Relaxed crystal structures

CsYZnF6 (Imma), relaxed in r2SCAN:
{"group": "Imma", "cell": {"a": 8.067, "b": 7.611, "c": 10.897}, "sites": [["Cs", "4e", 0, 0.25, 0.6807], ["Zn", "4a", 0, 0, 0], ["Y", "4c", 0.25, 0.25, 0.25], ["F", "4e", 0, 0.25, 0.9581], ["F", "4e", 0, 0.25, 0.3311], ["F", "16j", 0.1793, 0.035, 0.1318]]}

CaZnF4 (P2/c), relaxed in r2SCAN:
{"group": "P2/c", "cell": {"a": 5.143, "b": 5.403, "c": 5.392, "beta": 92.61}, "sites": [["Ca", "2e", 0, 0.7572, 0.25], ["Zn", "2f", 0.5, 0.2756, 0.25], ["F", "4g", 0.2527, 0.444, 0.4561], ["F", "4g", 0.2485, 0.065, 0.0743]]}

Ca2ZnF6 (Ccce), relaxed in r2SCAN:
{"group": "Ccce", "origin": 2, "cell": {"a": 5.408, "b": 15.774, "c": 5.414}, "sites": [["Ca", "8f", 0, 0.586, 0.25], ["Zn", "4a", 0, 0.25, 0.25], ["F", "8h", 0.25, 0, 0.0104], ["F", "16i", 0.19, 0.1685, 0.439]]}

NaZnBeF5 (C2/c), relaxed in r2SCAN:
{"group": "C2/c", "cell": {"a": 6.486, "b": 8.642, "c": 7.063, "beta": 113.25}, "sites": [["Zn", "4a", 0, 0, 0], ["Na", "4e", 0.5, 0.1582, 0.75], ["Be", "4e", 0.5, 0.1831, 0.25], ["F", "4e", 0, 0.0877, 0.25], ["F", "8f", 0.6699, 0.073, 0.4124], ["F", "8f", 0.8855, 0.2129, 0.8605]]}

CaZn2F6 (C2/m), relaxed in r2SCAN:
{"group": "C2/m", "cell": {"a": 10.235, "b": 3.87, "c": 7.085, "beta": 119.72}, "sites": [["Ca", "2a", 0, 0, 0], ["Zn", "4i", 0.8263, 0, 0.3945], ["F", "4i", 0.9839, 0, 0.307], ["F", "4i", 0.6475, 0, 0.1034], ["F", "4i", 0.2829, 0, 0.4074]]}

NaZnScF6 (R3), relaxed in r2SCAN:
{"group": "R3", "cell": {"a": 5.52, "c": 13.776}, "sites": [["Zn", "3a", 0, 0, 0.997], ["Sc", "3a", 0, 0, 0.4993], ["Na", "3a", 0, 0, 0.2206], ["F", "9b", 0.5957, -0.0027, 0.2509], ["F", "9b", 0.4224, -0.0088, 0.7547]]}

NaZnScF6 (P42nm), relaxed in r2SCAN:
{"group": "P4_2nm", "cell": {"a": 4.881, "c": 9.644}, "sites": [["Na", "2a", 0, 0, 0], ["Zn", "2a", 0, 0, 0.3303], ["Sc", "2a", 0, 0, 0.6664], ["F", "4c", 0.319, 0.319, -0.0001], ["F", "4c", 0.2931, 0.2931, 0.3149], ["F", "4c", 0.2924, 0.2924, 0.6803]]}

CaZn2F6 (P42/mnm), relaxed in r2SCAN:
{"group": "P4_2/mnm", "cell": {"a": 4.876, "c": 9.721}, "sites": [["Ca", "2a", 0, 0, 0], ["Zn", "4e", 0, 0, 0.3325], ["F", "4f", 0.3201, 0.3201, 0], ["F", "8j", 0.2941, 0.2941, 0.3198]]}

CaZn2F6 (Aea2), relaxed in r2SCAN:
{"group": "Aea2", "cell": {"a": 5.463, "b": 15.051, "c": 5.297}, "sites": [["Ca", "4a", 0, 0, 0], ["Zn", "8b", 0.0699, 0.1704, 0.4204], ["F", "8b", 0.1324, 0.2384, 0.0859], ["F", "8b", 0.1733, 0.4174, 0.8194], ["F", "8b", 0.1895, 0.0894, 0.7061]]}
